Relaxed structures: amorphous SiO2/HfO2 with an oxide layer of 50% Ho and 50% Mo

Each slab has the added oxide between SiO2 below and HfO2 above. Learned potentials melted, quenched and relaxed it. DFT then relaxed only its middle, for up to 12 steps.

A slab (Hf24Ho4Mo4O114Si24), relaxed in r2SCAN:
170
Lattice="10.5 0 0 0 10.5 0 0 0 30" pbc="T T F"
O 3.967 4.629 5.21
O 3.258 1.998 5.445
O 1.226 3.705 5.501
O 4.621 7.228 5.543
Si 2.859 3.557 5.805
O 6.643 5.344 5.873
Si 5.016 5.669 5.957
O 6.356 9.007 6.207
O 9.648 1.973 6.273
O 9.304 4.615 6.253
O 8.404 7.239 6.311
O 3.869 9.921 6.261
O 8.76 9.915 6.434
Si 10.417 3.417 6.483
Si 4.815 8.59 6.477
Si 8.084 5.656 6.638
Si 3.644 0.997 6.692
Si 7.81 8.662 6.839
Si 8.967 0.831 7.222
O 5.014 1.647 7.28
O 2.965 3.715 7.416
O 4.716 5.544 7.534
O 2.458 1.23 7.834
O 7.546 1.38 7.78
O 0.539 3.223 8.002
O 4.599 8.04 8.006
O 2.336 6.853 8.19
O 8.011 5.58 8.266
Si 6.07 1.26 8.427
Si 2.073 2.758 8.368
Si 3.93 6.607 8.432
O 9.85 0.458 8.516
O 7.625 8.585 8.472
O 5.637 10.237 8.796
O 10.43 6.488 8.99
O 0.984 8.976 9.082
Si 1.239 7.386 9.268
Si 9.049 5.812 9.446
Si 6.599 9.174 9.594
Si 0.198 10.24 9.705
O 5.989 2.137 9.801
O 2.126 3.092 9.94
O 4.067 6.091 9.962
O 9.27 4.355 10.083
O 1.061 0.873 10.492
O 8.316 6.748 10.525
O 5.717 8.16 10.486
O 7.512 9.89 10.715
O 1.788 7.056 10.776
O 9.964 9.468 10.903
Si 1.311 2.327 11.154
Si 3.166 6.37 11.288
Si 6.147 2.405 11.402
Si 9.045 3.802 11.578
O 7.655 2.964 11.69
O 10.423 2.941 11.786
Si 8.663 9.542 11.818
O 4.97 3.447 11.871
O 2.88 5.008 12.111
Si 8.101 6.558 12.109
Si 5.534 7.818 12.07
O 5.844 1.113 12.313
O 2.446 2.403 12.32
O 3.994 7.372 12.265
O 6.513 6.558 12.432
O 8.83 5.153 12.533
Si 3.521 3.598 12.582
O 8.646 8.015 12.654
O 8.608 0.009 13.037
O 5.96 9.089 12.978
Si 5.675 0.099 13.554
O 4.147 0.073 14.104
O 3.702 3.607 14.223
Ho 8.244 9.171 14.727
O 6.667 0.412 14.814
O 10.467 9.834 15.013
O 0.197 5.212 15.174
O 6.846 7.761 15.321
O 3.386 8.186 15.809
Hf 3.465 10.217 15.891
O 2.955 1.693 15.975
Mo 3.428 3.39 16.047
O 3.852 5.467 16.018
O 0 1.805 16.195
O 9.372 7.386 16.298
Mo 10.453 0.155 16.543
Mo 10.339 5.937 16.643
Ho 6.778 1.121 16.908
O 4.993 3.264 16.922
Ho 7.183 6.638 16.936
O 8.612 10.211 16.856
O 2.018 3.911 16.976
O 1.56 6.631 17.037
Mo 3.459 6.865 16.994
O 1.652 9.951 17.044
O 5.044 10.387 16.963
O 8.755 4.901 17.079
O 5.118 7.215 17.648
O 10.372 0.164 18.718
O 7.014 2.686 18.703
O 3.476 5.335 18.741
O 0.049 5.393 18.694
O 7.007 0.06 18.824
O 6.828 5.239 18.846
O 3.076 7.923 18.769
O 7.296 7.915 18.782
O 10.423 2.915 18.929
O 10.388 8.143 18.952
Ho 5.161 9.303 18.97
O 3.321 10.481 18.984
O 3.421 2.808 19.059
Hf 8.703 4.142 19.072
Hf 5.155 4.045 19.194
Hf 1.714 4.062 19.177
Hf 1.611 9.429 19.2
Hf 8.706 9.381 19.239
Hf 3.419 1.355 20.449
Hf 6.933 1.44 20.423
Hf 10.394 1.537 20.421
Hf 3.431 6.69 20.414
Hf 6.903 6.68 20.414
Hf 10.472 6.747 20.401
O 8.727 5.593 20.491
O 5.213 0.366 20.625
O 5.133 5.51 20.645
O 1.695 5.551 20.601
O 1.551 0.332 20.683
O 8.709 0.319 20.679
O 5.308 2.878 20.834
O 8.632 2.882 20.824
O 5.186 8.008 20.783
O 1.63 2.859 20.868
O 1.687 8.106 20.875
O 8.663 8.113 20.898
O 3.431 1.707 22.535
O 6.928 1.709 22.533
O 10.426 1.707 22.53
O 3.431 6.957 22.533
O 6.924 6.958 22.535
O 10.429 6.956 22.53
O 3.432 4.234 22.726
O 6.925 4.235 22.727
O 10.43 4.232 22.725
O 3.431 9.484 22.726
O 6.927 9.485 22.725
O 10.429 9.484 22.725
Hf 1.681 3.118 23.013
Hf 5.178 3.117 23.017
Hf 8.678 3.118 23.015
Hf 1.679 8.369 23.012
Hf 5.179 8.367 23.016
Hf 8.678 8.369 23.014
Hf 3.431 0.453 24.117
Hf 6.93 0.454 24.117
Hf 10.43 0.456 24.114
Hf 3.431 5.704 24.117
Hf 6.928 5.703 24.119
Hf 10.43 5.704 24.114
O 1.675 1.749 24.487
O 5.183 1.748 24.493
O 8.681 1.748 24.489
O 1.682 4.556 24.54
O 5.177 4.553 24.548
O 8.678 4.554 24.541
O 1.676 6.998 24.483
O 5.179 6.997 24.491
O 8.681 6.995 24.484
O 1.682 9.808 24.538
O 5.18 9.805 24.544
O 8.678 9.806 24.54

A slab (Hf24Ho4Mo4O114Si24), relaxed in r2SCAN:
170
Lattice="10.5 0 0 0 10.5 0 0 0 30" pbc="T T F"
O 2.502 4.258 5.07
O 5.231 5.897 5.292
O 10.445 3.09 5.488
Si 3.899 4.96 5.719
O 7.493 2.953 5.913
O 7.966 6.501 5.948
O 4.702 3.563 6.047
Si 1.437 3.488 6.083
Si 9.06 3.06 6.428
Si 6.396 6.218 6.436
O 0.376 6.528 6.461
O 2.119 2.193 6.747
O 3.147 6.063 6.692
Si 6.14 3.351 6.796
Si 9.309 6.097 6.831
O 9.16 4.525 7.073
O 5.918 7.503 7.291
O 1.319 4.409 7.443
O 6.425 4.864 7.373
Si 1.668 5.991 7.382
O 9.197 1.808 7.462
O 5.834 2.175 7.866
O 5.696 10.062 8.03
O 3.481 0.656 8.112
Si 2.323 1.757 8.299
O 9.209 6.753 8.28
Si 5.029 0.92 8.53
Si 6.169 8.598 8.451
O 7.749 8.847 8.642
O 0.892 1.212 8.821
Si 9.854 1.72 8.944
O 1.892 6.64 8.862
O 3.09 2.894 9.202
Si 8.825 7.867 9.351
O 9.9 3.175 9.697
O 10.323 8.266 9.835
O 5.607 8.113 9.895
O 9.081 0.669 9.952
O 5.05 1.211 10.108
Si 0.885 7.03 10.153
Si 4.109 2.508 10.435
O 0.001 5.673 10.542
O 8.033 7.304 10.643
O 5.146 3.702 10.68
O 7.92 4.485 10.733
Si 9.559 4.334 10.802
Si 6.477 7.428 11.087
Si 6.41 4.452 11.421
O 5.885 5.991 11.416
O 1.75 7.699 11.358
O 3.047 1.942 11.496
Si 9.269 0.7 11.571
O 0.397 0.888 11.795
O 8.398 1.946 12.15
Si 1.924 1.173 12.344
O 10.007 3.855 12.325
O 6.495 8.322 12.434
O 8.707 9.909 12.47
O 2.48 10.154 12.594
Si 2.05 8.538 12.748
O 6.482 3.876 12.889
Si 9.234 2.77 13.313
O 3.314 7.7 13.377
Si 7.461 9.172 13.373
O 1.813 2.37 13.487
O 2.613 5.145 13.8
O 0.823 8.581 13.774
O 6.521 10.281 14.1
O 9.853 1.578 14.179
Si 2.076 3.706 14.327
Si 3.497 6.44 14.382
O 8.621 3.776 14.491
O 8.309 8.466 14.57
Ho 10.007 9.996 14.595
O 4.987 5.967 14.69
Ho 6.315 4.273 14.892
O 0.697 4.134 15.118
O 3.343 3.212 15.32
O 6.3 2.032 15.384
Mo 9.594 4.852 15.818
Mo 6.58 0.391 15.906
O 1.517 1.004 15.864
O 7.842 5.555 15.882
O 2.971 7.014 15.87
O 10.125 6.55 16.189
O 8.255 0.17 16.292
O 5.991 8.837 16.297
Ho 7.719 7.548 16.746
O 0.168 9.394 16.674
Mo 3.73 3.339 17.111
O 5.475 3.852 17.114
Hf 4.481 7.798 17.151
Mo 1.452 0.051 17.262
Ho 1.313 7.416 17.328
O 2.785 9.35 17.258
O 9.637 4.111 17.361
O 2.497 4.572 17.408
O 5.741 0.545 17.525
O 5.865 6.468 17.548
O 3.258 1.818 17.805
O 0.618 0.909 18.674
O 3.27 6.843 18.672
O 8.019 6.166 18.863
O 4.754 8.826 18.915
O 7.884 8.788 18.928
Hf 6.201 4.98 18.965
O 0.688 6.139 19.011
O 7.755 3.665 19.125
O 0.587 8.745 19.052
O 7.948 0.831 19.217
O 4.231 3.962 19.218
Hf 6.244 10.142 19.298
O 0.797 3.655 19.373
Hf 9.538 4.837 19.494
Hf 2.39 4.984 19.52
Hf 9.571 10.148 19.512
O 5.881 6.404 20.391
O 2.7 1.227 20.534
O 5.806 1.172 20.499
Hf 4.094 7.721 20.548
Hf 7.746 2.32 20.635
Hf 7.741 7.452 20.574
Hf 0.97 2.142 20.667
Hf 4.248 2.444 20.705
Hf 0.794 7.553 20.679
O 9.746 1.074 20.896
O 9.506 6.355 20.902
O 2.495 6.337 20.983
O 6.082 3.643 21.083
O 9.391 3.624 21.113
O 2.512 8.845 21.102
O 6.141 8.913 21.064
O 9.463 8.887 21.093
O 2.547 3.686 21.166
O 0.777 2.488 22.755
O 4.275 2.488 22.756
O 7.777 2.49 22.754
O 0.778 7.738 22.757
O 4.276 7.738 22.758
O 7.78 7.739 22.757
O 7.782 5.017 22.949
O 7.781 10.265 22.948
O 0.783 5.015 22.952
O 4.282 5.014 22.951
O 0.781 10.264 22.951
O 4.281 10.264 22.951
Hf 2.531 3.9 23.241
Hf 6.032 3.901 23.239
Hf 9.532 3.902 23.239
Hf 2.53 9.15 23.243
Hf 6.031 9.152 23.24
Hf 9.531 9.151 23.241
Hf 0.781 1.237 24.339
Hf 4.282 1.237 24.34
Hf 7.782 1.238 24.338
Hf 0.783 6.486 24.342
Hf 4.283 6.485 24.342
Hf 7.783 6.486 24.341
O 2.528 2.53 24.714
O 6.029 2.531 24.71
O 9.528 2.531 24.711
O 2.528 7.78 24.717
O 6.029 7.781 24.713
O 9.531 7.781 24.715
O 2.532 0.089 24.765
O 6.033 0.09 24.764
O 9.531 0.089 24.765
O 2.534 5.338 24.766
O 6.034 5.339 24.765
O 9.533 5.34 24.765

A slab (Hf24Ho4Mo4O114Si24), relaxed in r2SCAN:
170
Lattice="10.5 0 0 0 10.5 0 0 0 30" pbc="T T F"
O 4.016 4.548 5.28
O 1.372 5.433 5.399
O 9.2 5.596 5.352
O 5.059 8.904 5.361
O 6.581 5.103 5.486
O 3.246 7.139 5.46
O 7.426 7.683 5.526
O 5.934 2.507 5.644
O 7.062 10.428 5.598
O 8.515 2.015 5.747
O 2.529 9.743 5.738
O 0.161 3.307 5.92
Si 2.9 5.617 5.867
Si 7.759 6.128 5.934
O 0.315 0.647 6.05
Si 5.436 4.038 5.952
Si 3.629 8.592 6.032
Si 6.535 8.962 6.027
Si 0.003 4.905 6.073
Si 7.073 1.446 6.178
Si 9.963 1.967 6.45
Si 1.467 10.311 6.823
O 2.956 5.472 7.493
O 7.894 6.068 7.545
O 0.84 8.974 7.542
O 5.168 4.098 7.567
O 10.377 5.223 7.672
O 3.792 8.636 7.667
O 6.391 8.9 7.666
O 7.075 1.338 7.796
O 2.117 0.875 7.897
O 5.305 6.587 8.026
O 9.82 1.981 8.07
Si 4.356 5.309 8.291
O 4.625 1.343 8.376
Si 5.158 8.145 8.409
Si 9.157 5.873 8.525
Si 0.035 8.726 8.948
Si 6.105 1.557 9.037
O 9.642 7.368 8.993
Si 3.19 1.134 9.082
O 9.703 10.094 9.218
Si 9.826 1.204 9.503
O 6.479 2.992 9.71
O 8.669 4.823 9.67
O 4.008 5.286 9.859
O 5.087 8.246 9.997
O 6.186 0.379 10.142
O 3.21 2.447 10.082
O 1.111 8.568 10.148
O 3.088 10.369 10.093
O 0.748 1.548 10.289
Si 7.459 4.07 10.47
O 8.72 1.637 10.563
O 6.421 5.247 10.867
Si 2.12 9.451 11.023
Si 4.864 5.299 11.234
Si 3.669 2.545 11.629
Si 4.667 8.195 11.554
Si 5.986 0.363 11.744
O 3.103 8.464 11.809
Si 0.961 1.412 11.905
O 7.953 3.506 11.895
O 4.23 4.02 12.027
O 4.782 1.448 12.067
O 4.802 6.67 12.117
O 1.35 10.351 12.13
Si 8.498 1.991 12.301
O 5.539 9.371 12.259
O 7.349 0.777 12.464
O 2.281 2.272 12.514
O 10.128 1.828 12.669
O 8.207 2.381 14.011
O 7.65 8.091 14.401
O 1.55 4.416 14.51
O 4.938 3.434 14.708
O 3.89 0.653 14.84
O 7.232 5.199 14.824
O 10.433 0.034 14.871
Hf 6.841 3.147 15.037
Ho 3.055 2.921 15.115
O 9.903 6.223 15.116
Mo 7.003 6.88 15.365
O 5.27 7.178 15.608
Mo 0.831 5.51 15.699
O 6.23 1.311 16.041
O 1.993 6.796 16.087
Mo 4.524 0.393 16.431
Mo 10.246 0.162 16.52
O 7.629 3.29 16.995
O 3.181 4.411 17.017
O 3.647 9.393 16.963
O 0.518 1.704 17.058
O 7.643 6.86 17.138
O 8.498 10.376 17.086
O 3.738 1.799 17.21
O 0.346 4.491 17.15
Ho 3.87 6.514 17.16
O 0.56 9.224 17.211
Hf 7.243 1.377 17.826
O 5.525 4.976 17.914
O 5.831 10.23 17.876
Hf 7.485 5.016 18.052
Hf 4.068 3.642 18.611
Hf 0.225 3.225 18.652
O 9.111 1.91 18.846
O 5.76 2.444 18.892
O 2.345 7.426 18.926
O 5.508 7.622 18.872
Ho 7.6 8.751 18.851
O 9.427 7.296 19.004
O 2.198 2.746 19.13
O 9.166 4.459 19.134
Hf 0.55 8.665 19.177
Ho 3.922 9.172 19.158
O 1.851 10.184 19.604
O 7.213 0.315 19.816
O 9.563 9.831 19.767
O 3.937 5.325 19.957
O 7.301 5.567 20.043
O 0.79 5.078 20.179
Hf 9.445 5.974 20.445
O 4.169 0.288 20.504
Hf 9.053 1.064 20.638
Hf 2.37 1.369 20.574
Hf 2.307 6.335 20.636
Hf 5.695 6.649 20.574
Hf 5.749 1.504 20.66
O 0.394 2.081 20.881
O 4.028 2.74 20.949
O 7.261 7.999 20.933
O 0.569 7.595 20.994
O 3.942 7.792 21.032
O 7.534 2.468 21.087
O 2.232 4.473 22.562
O 5.734 4.474 22.561
O 9.233 4.473 22.561
O 2.231 9.725 22.574
O 5.734 9.724 22.572
O 9.231 9.725 22.576
O 2.233 1.944 22.761
O 5.73 1.945 22.762
O 9.231 1.946 22.763
O 2.232 7.199 22.766
O 5.731 7.198 22.765
O 9.232 7.198 22.767
Hf 0.482 3.059 23.043
Hf 3.982 3.058 23.045
Hf 7.481 3.06 23.044
Hf 0.482 8.312 23.058
Hf 3.983 8.311 23.056
Hf 7.482 8.312 23.057
Hf 2.232 5.72 24.148
Hf 5.731 5.721 24.148
Hf 9.231 5.719 24.148
Hf 2.232 0.475 24.156
Hf 5.731 0.473 24.155
Hf 9.23 0.477 24.157
O 0.481 4.425 24.518
O 3.983 4.424 24.518
O 7.484 4.426 24.518
O 0.483 9.679 24.533
O 3.986 9.677 24.53
O 7.48 9.678 24.532
O 0.482 1.621 24.573
O 3.98 1.619 24.576
O 7.48 1.621 24.574
O 0.482 6.865 24.577
O 3.98 6.865 24.578
O 7.48 6.865 24.577

A slab (Hf24Ho4Mo4O114Si24), relaxed in r2SCAN:
170
Lattice="10.5 0 0 0 10.5 0 0 0 30" pbc="T T F"
O 6.726 3.791 5.146
O 4.233 2.712 5.216
O 1.91 1.123 5.605
O 9.252 4.657 5.642
Si 5.255 3.833 5.831
O 4.84 5.424 5.81
O 0.233 6.815 5.959
O 0.331 9.541 5.981
Si 3.357 1.663 6.132
Si 7.985 3.82 6.174
O 4.16 0.255 6.36
O 8.543 8.26 6.435
O 8.288 2.269 6.492
Si 10.364 5.351 6.597
Si 10.164 8.204 6.594
Si 1.011 0.326 6.707
O 1.026 4.237 6.74
O 6.202 9.382 6.834
O 4.175 7.852 6.966
Si 4.406 6.244 7.175
Si 4.647 9.438 7.213
O 10.489 1.35 7.412
O 2.946 2.609 7.413
O 5.408 3.419 7.428
Si 7.622 9.087 7.487
O 7.623 4.59 7.564
O 3.037 5.492 7.566
Si 8.918 1.454 7.731
Si 2.288 4.052 7.741
O 8.337 10.475 7.824
O 1.908 10.267 7.931
O 9.9 5.67 8.13
O 10.433 8.205 8.208
Si 6.268 4.406 8.417
O 5.475 5.844 8.384
O 4.267 9.809 8.754
O 7.386 8.302 8.873
O 8.599 2.178 9.128
Si 10.288 6.881 9.136
O 1.72 3.851 9.229
Si 2.752 10.103 9.347
O 6.918 3.992 9.866
O 1.053 6.299 9.931
O 2.906 1.029 10.12
Si 8.393 3.319 10.243
Si 0.927 4.715 10.311
O 9.271 7.38 10.292
O 9.793 4.234 10.421
Si 7.827 8.106 10.395
O 2.141 9.017 10.482
O 5.403 0.884 11.024
O 4.154 3.309 10.972
Si 3.978 1.697 11.146
O 7.521 9.568 11.067
O 6.998 7.021 11.237
O 4.761 5.867 11.377
O 5.082 8.73 11.589
O 8.36 2.716 11.736
O 1.448 4.51 11.777
Si 6.087 10.034 11.756
Si 5.553 7.179 11.945
Si 4.593 4.418 12.122
Si 1.754 8.566 12.057
O 0.171 8.252 12.401
O 3.391 1.538 12.65
O 2.438 7.198 12.698
Ho 10.263 3.739 12.822
O 0.666 1.775 12.883
O 5.82 3.763 12.923
O 2.05 9.87 12.974
O 6.402 0.101 13.207
Si 1.984 0.973 13.232
Ho 7.013 2.113 13.264
O 9.129 5.816 13.25
O 3.579 4.799 13.361
O 5.596 7.12 13.542
Si 2.414 5.87 13.702
Mo 9.678 7.397 13.77
O 8.302 8.338 14.015
O 1.044 5.141 14.216
O 8.641 3.249 14.431
O 2.177 1.167 14.879
O 2.928 6.411 15.233
Ho 5.108 6.539 15.37
O 10.47 7.284 15.39
O 6.964 5.391 15.731
Mo 8.047 4.016 15.945
O 7.013 10.361 16.029
O 2.075 3.607 16.439
Ho 1.139 5.698 16.387
Mo 2.252 1.842 16.54
O 7.038 2.794 16.532
O 5.426 8.089 16.93
O 9.507 4.456 16.982
O 3.833 1.16 17.068
O 8.319 8.111 17.143
Mo 6.917 9.196 17.226
O 0.899 1.113 17.326
O 3.036 6.168 18.623
O 0.341 6.293 18.626
O 8.138 10.006 18.666
O 2.985 2.781 18.848
O 5.691 9.759 18.756
O 8.308 2.675 18.872
O 5.525 6.116 18.917
O 8.331 6.148 18.94
O 3.153 9.644 18.884
O 0.247 2.784 19.042
O 5.47 2.766 18.964
Hf 9.452 7.919 19.034
O 0.166 9.646 18.976
Hf 4.184 1.022 19.116
Hf 4.256 7.901 19.113
Hf 9.589 1.03 19.207
Hf 9.421 4.418 19.188
Hf 4.238 4.461 19.289
Hf 1.594 6.228 20.306
Hf 1.664 9.659 20.347
Hf 1.656 2.744 20.421
Hf 6.907 2.692 20.382
Hf 6.908 6.205 20.385
Hf 6.928 9.819 20.433
O 8.016 8.068 20.463
O 2.754 0.963 20.569
O 2.787 7.873 20.563
O 8.117 0.965 20.7
O 7.987 4.424 20.668
O 2.778 4.529 20.668
O 5.508 0.918 20.799
O 0.282 0.955 20.84
O 0.229 4.593 20.807
O 0.23 7.854 20.788
O 5.48 8.007 20.765
O 5.486 4.478 20.884
O 1.396 2.724 22.507
O 6.646 2.727 22.506
O 1.394 6.214 22.508
O 6.645 6.217 22.508
O 1.392 9.715 22.504
O 6.642 9.72 22.503
O 4.119 2.717 22.707
O 9.367 2.718 22.701
O 4.116 6.215 22.707
O 9.366 6.217 22.704
O 4.114 9.713 22.701
O 9.365 9.718 22.695
Hf 5.228 0.965 22.988
Hf 10.48 0.968 22.986
Hf 5.233 4.467 22.994
Hf 10.483 4.467 22.991
Hf 5.228 7.964 22.99
Hf 10.479 7.967 22.987
Hf 2.644 2.714 24.094
Hf 7.894 2.716 24.09
Hf 2.643 6.212 24.096
Hf 7.894 6.217 24.093
Hf 2.641 9.711 24.091
Hf 7.893 9.717 24.086
O 1.346 0.968 24.46
O 3.787 0.959 24.514
O 6.597 0.97 24.46
O 9.038 0.965 24.511
O 1.349 4.467 24.468
O 3.792 4.462 24.52
O 6.6 4.47 24.47
O 9.042 4.465 24.514
O 1.346 7.964 24.463
O 3.787 7.964 24.518
O 6.598 7.971 24.461
O 9.039 7.97 24.512

A slab (Hf24Ho4Mo4O114Si24), relaxed in r2SCAN:
170
Lattice="10.5 0 0 0 10.5 0 0 0 31" pbc="T T F"
O 2.177 1.953 5.432
O 4.917 3.121 5.694
O 10.025 1.533 5.851
O 7.594 2.522 5.947
O 1.139 9.95 5.952
O 7.888 10.375 6.079
Si 1.027 1.058 6.211
Si 3.613 2.255 6.205
O 4.228 0.771 6.379
Si 8.544 1.323 6.495
Si 6.32 3.353 6.531
O 6.665 4.953 6.539
O 7.317 7.693 6.476
O 0.892 7.412 6.691
O 9.104 5.886 6.812
O 3.289 8.769 6.83
O 0.946 4.78 7.033
Si 1.653 8.799 7
Si 7.544 6.204 7.119
Si 7.343 9.203 7.08
Si 0.102 6.146 7.341
Si 4.272 9.977 7.349
O 3.107 3.1 7.505
O 5.803 9.532 7.471
O 1.308 1.248 7.816
O 6.145 2.661 8.01
Si 2.081 4.221 8.041
O 8.712 1.345 8.14
O 3.034 5.487 8.396
O 8.376 9.32 8.36
O 1.35 9.315 8.541
O 3.615 0.023 8.734
O 7.179 6.339 8.698
Si 2.012 0.276 8.928
O 10.498 6.438 8.921
Si 8.544 0.18 9.264
Si 5.712 3.005 9.559
O 2.023 3.838 9.667
O 4.855 4.351 9.761
Si 3.339 4.9 9.882
O 6.256 8.345 10.04
O 7.238 0.202 10.245
O 4.744 1.893 10.235
Si 7.138 6.979 10.178
O 9.734 0.429 10.344
O 1.836 0.735 10.435
Si 10.197 6.796 10.447
O 7.059 3.083 10.489
O 8.706 7.345 10.567
O 0.781 7.884 10.992
O 10.22 2.985 11.124
Si 6.471 9.531 11.123
O 3.168 5.782 11.2
O 10.428 5.536 11.449
O 6.52 6.148 11.374
Si 9.816 1.482 11.581
O 5.056 10.197 11.589
Si 4.716 1.261 11.721
Si 1.952 0.581 12.029
Si 7.203 2.715 12.065
Si 0.337 4.123 12.079
O 8.403 1.643 12.348
O 1.91 3.949 12.43
O 7.137 8.905 12.444
O 3.276 1.387 12.479
Si 1.274 8.203 12.478
O 2.107 9.562 12.54
O 0.506 1.052 12.611
O 5.819 2.069 12.612
O 7.555 4.049 12.914
Mo 2.943 5.42 13.115
O 2.243 7.134 13.206
Ho 6.553 7.04 13.28
O 4.611 5.223 13.41
O 10.389 8.252 13.386
O 10.14 4.069 13.611
Si 8.631 4.612 13.967
O 8.545 6.215 14.037
O 4.966 7.741 14.61
O 2.259 4.992 14.732
Mo 9.508 8.167 15
O 8.209 3.986 15.41
O 7.796 8.19 15.391
O 9.957 9.736 15.655
O 1.203 1.511 15.97
Ho 1.207 3.754 16.113
O 10.083 7.143 16.342
Hf 4.34 8.268 16.254
O 2.406 7.773 16.375
O 4.224 10.36 16.491
O 3.183 3.089 16.834
O 8.007 0.646 16.991
O 9.75 2.859 17.029
O 6.212 3.064 16.953
Hf 10.092 0.754 17.177
Hf 2.602 0.914 17.235
Mo 8.015 3.579 17.249
O 6.195 8.845 17.232
Hf 6.151 0.256 17.461
O 4.747 6.595 17.506
O 8.092 5.268 17.734
Ho 7.92 7.454 17.688
O 1.242 10.028 17.722
O 1.083 5.326 17.848
Hf 1.232 7.341 17.825
Hf 4.589 3.428 18.092
O 4.53 1.492 18.485
O 1.372 2.065 18.555
O 7.981 2.725 18.833
O 9.813 7.803 18.866
O 9.751 0.499 19.214
O 5.861 4.841 19.216
O 3.415 4.86 19.17
O 2.832 7.623 19.172
Mo 4.756 6.209 19.266
O 6.34 7.464 19.366
O 6.46 0.031 19.482
Ho 1.327 4.041 19.659
O 2.886 10.461 19.991
Hf 1.067 0.957 20.286
Hf 8.146 1.237 20.275
Hf 4.663 0.866 20.483
O 2.828 2.563 20.577
O 10.096 2.628 20.583
O 6.288 2.248 20.719
Hf 9.876 8.128 20.877
Hf 2.776 8.533 20.938
Hf 6.625 8.511 21.035
O 0.898 9.487 21.044
O 8.305 9.607 21.032
O 4.472 6.785 21.072
O 1.067 6.85 21.153
O 8.148 6.968 21.244
O 4.771 9.433 21.244
O 1.169 4.246 21.986
O 4.657 4.21 22.129
O 8.141 4.203 22.107
O 1.141 1.592 22.311
O 8.256 1.659 22.293
O 4.5 1.639 22.351
Hf 2.922 3.209 22.535
Hf 6.401 3.243 22.52
Hf 9.886 3.227 22.541
O 2.872 7.656 22.927
O 6.374 7.655 22.922
O 9.886 7.652 22.926
Hf 1.144 6.119 23.126
Hf 4.644 6.122 23.124
Hf 8.149 6.119 23.124
O 2.893 5.133 23.623
O 6.394 5.136 23.621
O 9.892 5.129 23.631
O 2.877 10.226 23.604
O 6.382 10.228 23.592
O 9.877 10.223 23.607
Hf 4.624 0.827 24.141
Hf 1.123 0.825 24.151
Hf 8.125 0.827 24.152
O 2.883 2.163 24.306
O 6.381 2.163 24.308
O 9.884 2.159 24.324
Hf 2.88 8.559 24.733
Hf 6.38 8.563 24.727
Hf 9.883 8.555 24.734
O 1.134 7.304 24.871
O 4.633 7.308 24.865
O 8.134 7.31 24.862
O 4.636 9.749 25.444
O 1.129 9.745 25.453
O 8.123 9.748 25.453
